Relaxed structures: P4/mmm Ba2Nb5O9(001) on R-3m Bi(01-12)

5 cells of Ba2Nb5O9(001) on 4 of Bi(01-12), with [2-10] along [2-1-10]; the film is strained by +2.8% and −2.9% in the plane and +0.2% along its normal. The learned potential PET-MAD placed the film on the substrate, for up to three pairs of terminations. DFT then relaxed up to 6 Å on each side of the interface, with the rest of the substrate held and the rest of the film rigid, and the same atoms of each slab alone.

The interface (10 Ba, 32 Bi, 25 Nb and 45 O atoms), relaxed in r2SCAN+rVV10:
112
Lattice="9.0474 0 0 0 9.5832 0 0 0 38.4" pbc="T T F"
Bi 4.514 3.027 7.623
Bi 9.038 3.027 7.623
Bi 4.514 7.819 7.623
Bi 9.038 7.819 7.623
Bi 2.253 0.256 7.686
Bi 6.777 0.256 7.686
Bi 2.253 5.047 7.686
Bi 6.777 5.047 7.686
Bi 2.254 0.551 10.737
Bi 6.778 0.551 10.737
Bi 4.516 2.61 10.7
Bi 9.04 2.61 10.7
Bi 2.254 5.342 10.737
Bi 6.778 5.342 10.737
Bi 4.516 7.401 10.7
Bi 9.04 7.401 10.7
Bi 2.19 0.289 14.041
Bi 4.512 7.861 14.002
Bi 6.753 0.379 14.099
Bi 4.441 3.046 14.058
Bi 9.038 3.073 14.112
Bi 2.22 5.175 14.125
Bi 8.951 7.821 14.066
Bi 6.724 5.087 14.172
Bi 2.177 0.552 17.109
Bi 4.344 2.702 17.137
Bi 4.561 7.596 17.079
Bi 6.704 0.779 17.204
Bi 9.04 2.742 17.181
Bi 6.727 5.413 17.243
Bi 2.284 5.552 17.235
Bi 8.977 7.495 17.18
Ba 5.775 3.199 20.513
Ba 0.333 5.147 20.477
Ba 7.571 8.942 20.508
Ba 2.165 1.354 20.582
Ba 3.934 7.069 20.579
O 4.853 0.38 20.663
O 8.474 2.308 20.661
O 3.041 4.166 20.659
O 6.685 6.177 20.662
O 1.24 8.024 20.664
O 0.332 0.366 22.563
Nb 4.87 0.355 22.555
O 6.672 1.321 22.581
O 3.961 2.284 22.577
Nb 8.48 2.276 22.553
O 1.242 3.237 22.591
Nb 3.05 4.198 22.552
O 7.571 4.207 22.562
O 4.862 5.155 22.563
O 2.143 6.109 22.564
Nb 6.679 6.1 22.553
O 8.483 7.067 22.597
Nb 1.233 8.03 22.553
O 5.766 8.042 22.576
O 3.052 8.988 22.584
O 4.859 0.37 24.568
Ba 2.15 1.323 24.638
O 8.475 2.288 24.564
Ba 5.763 3.236 24.633
O 3.055 4.203 24.564
Ba 0.339 5.156 24.63
O 6.663 6.12 24.564
Ba 3.956 7.075 24.638
O 1.244 8.036 24.566
Ba 7.574 8.987 24.634
O 0.338 0.367 26.585
O 6.67 1.325 26.577
O 3.957 2.284 26.585
O 1.242 3.242 26.577
O 7.576 4.201 26.585
O 4.861 5.158 26.577
O 2.147 6.117 26.585
O 8.48 7.075 26.577
O 5.766 8.034 26.585
O 3.051 8.992 26.577
Nb 4.861 0.367 26.686
Nb 8.48 2.284 26.686
Nb 3.051 4.2 26.686
Nb 6.671 6.117 26.686
Nb 1.242 8.034 26.686
O 2.145 1.324 28.642
O 5.764 3.24 28.642
O 0.336 5.157 28.642
O 3.955 7.074 28.642
O 7.574 8.99 28.642
Nb 6.673 1.328 28.744
Nb 1.245 3.245 28.744
Nb 4.864 5.162 28.744
Nb 8.483 7.078 28.744
Nb 3.054 8.995 28.744
Nb 0.341 0.359 28.757
Nb 3.96 2.276 28.757
Nb 7.579 4.192 28.757
Nb 2.151 6.109 28.757
Nb 5.769 8.026 28.757
Nb 4.863 0.374 30.692
Nb 8.482 2.291 30.692
Nb 3.054 4.207 30.692
Nb 6.673 6.124 30.692
Nb 1.244 8.041 30.692
O 0.34 0.371 30.798
O 6.671 1.328 30.816
O 3.959 2.288 30.798
O 1.243 3.245 30.816
O 7.578 4.204 30.798
O 4.862 5.162 30.816
O 2.149 6.121 30.798
O 8.481 7.078 30.816
O 5.768 8.038 30.798
O 3.052 8.995 30.816

The strained slab of P4/mmm Ba2Nb5O9(001) alone (10 Ba, 25 Nb and 45 O atoms), relaxed in r2SCAN+rVV10:
80
Lattice="9.0474 0 0 0 9.5832 0 0 0 24" pbc="T T F"
O 4.86 0.368 6.918
O 8.479 2.284 6.918
O 3.051 4.201 6.918
O 6.67 6.118 6.918
O 1.241 8.034 6.918
Ba 2.148 1.331 6.975
Ba 5.767 3.248 6.975
Ba 0.338 5.164 6.975
Ba 3.957 7.081 6.975
Ba 7.576 8.997 6.975
O 0.338 0.37 8.851
Nb 4.861 0.371 8.871
O 6.67 1.328 8.858
O 3.957 2.287 8.851
Nb 8.48 2.287 8.871
O 1.242 3.245 8.858
Nb 3.052 4.204 8.871
O 7.576 4.203 8.851
O 4.861 5.162 8.858
O 2.147 6.12 8.851
Nb 6.671 6.12 8.871
O 8.48 7.078 8.858
Nb 1.242 8.037 8.871
O 5.766 8.036 8.851
O 3.051 8.995 8.858
O 4.861 0.37 10.851
O 8.479 2.286 10.851
O 3.051 4.203 10.851
O 6.67 6.12 10.851
O 1.242 8.036 10.851
Ba 2.147 1.328 11.016
Ba 5.766 3.245 11.016
Ba 0.338 5.161 11.016
Ba 3.957 7.078 11.016
Ba 7.576 8.995 11.016
O 0.339 0.369 12.885
O 6.671 1.327 12.877
O 3.958 2.286 12.885
O 1.243 3.244 12.877
O 7.577 4.203 12.885
O 4.862 5.16 12.877
O 2.148 6.119 12.885
O 8.481 7.077 12.877
O 5.767 8.036 12.885
O 3.052 8.994 12.877
Nb 4.862 0.369 12.986
Nb 8.481 2.286 12.986
Nb 3.052 4.203 12.986
Nb 6.671 6.119 12.986
Nb 1.243 8.036 12.986
O 2.146 1.326 14.941
O 5.765 3.243 14.941
O 0.337 5.159 14.941
O 3.956 7.076 14.941
O 7.575 8.992 14.941
Nb 6.674 1.33 15.044
Nb 1.246 3.247 15.044
Nb 4.864 5.164 15.044
Nb 8.483 7.08 15.044
Nb 3.055 8.997 15.044
Nb 0.342 0.361 15.056
Nb 3.961 2.278 15.056
Nb 7.58 4.194 15.056
Nb 2.151 6.111 15.056
Nb 5.77 8.028 15.056
Nb 4.864 0.376 16.992
Nb 8.483 2.293 16.992
Nb 3.055 4.21 16.992
Nb 6.674 6.126 16.992
Nb 1.245 8.043 16.992
O 0.341 0.373 17.098
O 6.672 1.33 17.116
O 3.96 2.29 17.098
O 1.244 3.247 17.116
O 7.579 4.206 17.098
O 4.862 5.164 17.116
O 2.15 6.123 17.098
O 8.482 7.08 17.116
O 5.769 8.04 17.098
O 3.053 8.997 17.116

The interface (10 Ba, 32 Bi, 25 Nb and 45 O atoms), relaxed in r2SCAN+rVV10:
112
Lattice="9.0474 0 0 0 9.5832 0 0 0 36" pbc="T T F"
Bi 2.253 0.256 6.638
Bi 6.777 0.256 6.638
Bi 4.514 3.027 6.575
Bi 9.038 3.027 6.575
Bi 2.253 5.047 6.638
Bi 6.777 5.047 6.638
Bi 4.514 7.819 6.575
Bi 9.038 7.819 6.575
Bi 2.254 0.551 9.688
Bi 6.778 0.551 9.688
Bi 4.516 2.61 9.651
Bi 9.04 2.61 9.651
Bi 2.254 5.342 9.688
Bi 6.778 5.342 9.688
Bi 4.516 7.401 9.651
Bi 9.04 7.401 9.651
Bi 2.342 0.216 13.012
Bi 0.025 2.896 13.046
Bi 0.135 7.695 13.007
Bi 4.548 7.694 12.972
Bi 6.862 0.112 13.072
Bi 4.656 2.909 13.076
Bi 2.341 4.909 13.079
Bi 6.865 5.024 13.098
Bi 0.046 2.539 16.108
Bi 2.355 5.211 16.133
Bi 0.167 7.339 16.087
Bi 6.901 0.41 16.16
Bi 2.37 0.583 16.211
Bi 4.714 2.548 16.176
Bi 6.884 5.372 16.158
Bi 4.533 7.334 16.153
O 0.061 0.315 19.157
Nb 1.877 1.242 19.185
O 6.386 1.288 19.196
O 3.669 2.222 19.19
O 0.979 3.194 19.179
Nb 5.465 3.192 19.188
O 7.301 4.133 19.164
Nb 0.065 5.107 19.188
O 4.584 5.099 19.172
O 1.873 6.075 19.176
Nb 3.702 7.02 19.183
O 8.198 7.027 19.18
O 5.505 7.992 19.178
O 2.788 8.917 19.193
Nb 7.29 8.971 19.183
Nb 0.065 0.309 21.218
Nb 6.403 1.267 21.223
Nb 3.687 2.229 21.234
Nb 0.966 3.201 21.208
Nb 7.31 4.152 21.213
Nb 4.593 5.101 21.217
Nb 1.868 6.055 21.221
Nb 8.213 7.017 21.204
Nb 5.501 7.981 21.227
Nb 2.782 8.939 21.225
O 4.592 0.312 21.303
O 8.211 2.23 21.289
O 2.783 4.146 21.296
O 6.401 6.062 21.291
O 0.973 7.979 21.292
Nb 1.876 1.27 23.243
Nb 5.496 3.188 23.244
Nb 0.069 5.101 23.241
Nb 3.685 7.019 23.242
Nb 7.308 8.933 23.243
O 0.067 0.311 23.36
O 6.405 1.27 23.375
O 3.686 2.23 23.373
O 0.972 3.185 23.368
O 7.306 4.146 23.361
O 4.594 5.104 23.368
O 1.877 6.061 23.366
O 8.211 7.019 23.368
O 5.497 7.976 23.368
O 2.782 8.937 23.376
Ba 4.596 0.315 25.247
Ba 8.215 2.232 25.247
Ba 2.787 4.148 25.247
Ba 6.406 6.065 25.247
Ba 0.977 7.982 25.247
O 1.876 1.265 25.395
O 5.495 3.181 25.395
O 0.066 5.098 25.395
O 3.685 7.015 25.395
O 7.304 8.931 25.395
O 0.067 0.311 27.384
Nb 1.878 1.269 27.371
O 6.404 1.267 27.392
O 3.686 2.227 27.384
O 0.975 3.184 27.392
Nb 5.497 3.186 27.371
O 7.305 4.144 27.384
Nb 0.069 5.102 27.371
O 4.594 5.101 27.392
O 1.876 6.061 27.384
Nb 3.688 7.019 27.371
O 8.213 7.017 27.392
O 5.495 7.977 27.384
O 2.784 8.934 27.392
Nb 7.307 8.935 27.371
Ba 4.598 0.314 29.221
Ba 8.217 2.231 29.221
Ba 2.789 4.148 29.221
Ba 6.408 6.064 29.221
Ba 0.979 7.981 29.221
O 1.874 1.26 29.35
O 5.493 3.177 29.35
O 0.065 5.093 29.35
O 3.684 7.01 29.35
O 7.303 8.927 29.35

The strained slab of P4/mmm Ba2Nb5O9(001) alone (10 Ba, 25 Nb and 45 O atoms), relaxed in r2SCAN+rVV10:
80
Lattice="9.0474 0 0 0 9.5832 0 0 0 24" pbc="T T F"
O 0.095 0.291 6.925
O 6.429 1.25 6.94
O 3.714 2.208 6.925
O 1.001 3.166 6.939
O 7.333 4.124 6.925
O 4.618 5.082 6.94
O 1.905 6.04 6.925
O 8.238 6.999 6.94
O 5.524 7.957 6.925
O 2.809 8.915 6.94
Nb 1.905 1.249 7.029
Nb 5.524 3.166 7.029
Nb 0.096 5.082 7.029
Nb 3.714 6.999 7.03
Nb 7.333 8.916 7.029
Nb 0.095 0.291 8.983
Nb 6.429 1.249 8.976
Nb 3.714 2.208 8.983
Nb 1 3.166 8.976
Nb 7.334 4.125 8.983
Nb 4.619 5.082 8.977
Nb 1.905 6.04 8.983
Nb 8.238 7 8.976
Nb 5.524 7.958 8.983
Nb 2.809 8.916 8.977
O 4.619 0.291 9.067
O 8.238 2.207 9.066
O 2.809 4.124 9.066
O 6.428 6.041 9.066
O 1 7.957 9.066
Nb 1.904 1.248 11.022
Nb 5.523 3.165 11.022
Nb 0.095 5.082 11.022
Nb 3.714 6.998 11.022
Nb 7.333 8.915 11.022
O 0.095 0.291 11.126
O 6.429 1.249 11.131
O 3.714 2.207 11.127
O 1 3.165 11.131
O 7.332 4.124 11.126
O 4.62 5.082 11.131
O 1.904 6.041 11.126
O 8.239 6.999 11.131
O 5.523 7.957 11.127
O 2.81 8.915 11.131
Ba 4.621 0.294 13.009
Ba 8.24 2.211 13.009
Ba 2.812 4.128 13.009
Ba 6.431 6.044 13.009
Ba 1.002 7.961 13.009
O 1.901 1.244 13.157
O 5.52 3.16 13.157
O 0.091 5.077 13.157
O 3.71 6.994 13.157
O 7.329 8.91 13.157
O 0.092 0.29 15.145
Nb 1.903 1.248 15.133
O 3.711 2.206 15.145
Nb 5.522 3.165 15.133
O 7.33 4.123 15.145
Nb 0.094 5.081 15.133
O 1.901 6.04 15.145
Nb 3.713 6.998 15.133
O 5.52 7.956 15.145
Nb 7.332 8.915 15.133
O 6.429 1.246 15.154
O 1 3.163 15.154
O 4.619 5.08 15.154
O 8.238 6.996 15.154
O 2.81 8.913 15.154
Ba 4.623 0.293 16.983
Ba 8.242 2.21 16.983
Ba 2.814 4.127 16.983
Ba 6.433 6.043 16.983
Ba 1.004 7.96 16.983
O 1.899 1.239 17.111
O 5.518 3.156 17.111
O 0.09 5.073 17.111
O 3.709 6.989 17.111
O 7.328 8.906 17.111
